Relaxed structures from a DFT study of the aqueous cleavage of the Sn-O bond of Sn(OH)2F-OSn(OH)3 (a cluster model of SnO2) by water; 3 further explicit waters, hydrolysis

They can include metastable forms and fragments. Learned potentials proposed many of the starting structures.

The reactants' complex (1 F, 13 H, 10 O and 2 Sn atoms, singlet), relaxed in B3LYP-D4 in a continuum of water:
26
pbc="F F F"
O -0.819 2.029 -2.272
Sn 0.519 1.095 -1.097
O 1.901 -0.139 -0.248
O 1.293 2.799 -0.342
O -0.803 0.707 0.495
Sn -1.343 -1.035 1.644
O -1.237 -2.052 -0.139
O -1.702 -2.758 2.645
F -3.272 -0.564 1.28
O -1.224 0.069 3.339
O 1.908 1.099 -2.89
O 0.856 -1.377 1.747
O -0.246 -0.725 -2.033
H -0.713 2.991 -2.202
H 2.256 -0.783 -0.882
H 2.023 2.605 0.267
H -0.836 -2.928 -0.028
H -1.746 -2.597 3.6
H -0.938 0.975 3.141
H 1.347 -0.909 0.981
H 1.698 1.787 -3.546
H 2.853 1.204 -2.681
H -0.672 -1.334 -1.299
H 1.245 -1.045 2.573
H -0.932 -0.56 -2.702
H -1.414 1.446 0.648

The products' complex (1 F, 13 H, 10 O and 2 Sn atoms, singlet), relaxed in B3LYP-D4 in a continuum of water:
26
pbc="F F F"
O -2.474 0.073 -2.495
Sn -1.259 1.124 -1.264
O 0.155 1.854 0.225
O -0.442 2.437 -2.566
O -2.602 2.314 -0.332
Sn 1.482 -1.49 1.693
O 3.164 -2.437 2.194
O 1.156 0.456 2.125
F 0.737 -2.033 3.493
O 2.126 -0.948 -0.186
O 0.354 -0.207 -1.814
O -0.099 -2.333 0.761
O -1.743 -0.406 0.216
H -2.423 0.434 -3.395
H 0.919 2.304 -0.172
H -0.918 3.282 -2.531
H 3.795 -2.403 1.456
H 0.722 0.583 2.985
H 2.876 -0.333 -0.165
H 0.516 1.269 0.986
H 1.084 -0.487 -1.122
H 0.04 -1.02 -2.245
H -1.1 -1.178 0.394
H -0.575 -2.945 1.347
H -1.997 -0.046 1.083
H -3.494 2.135 -0.671
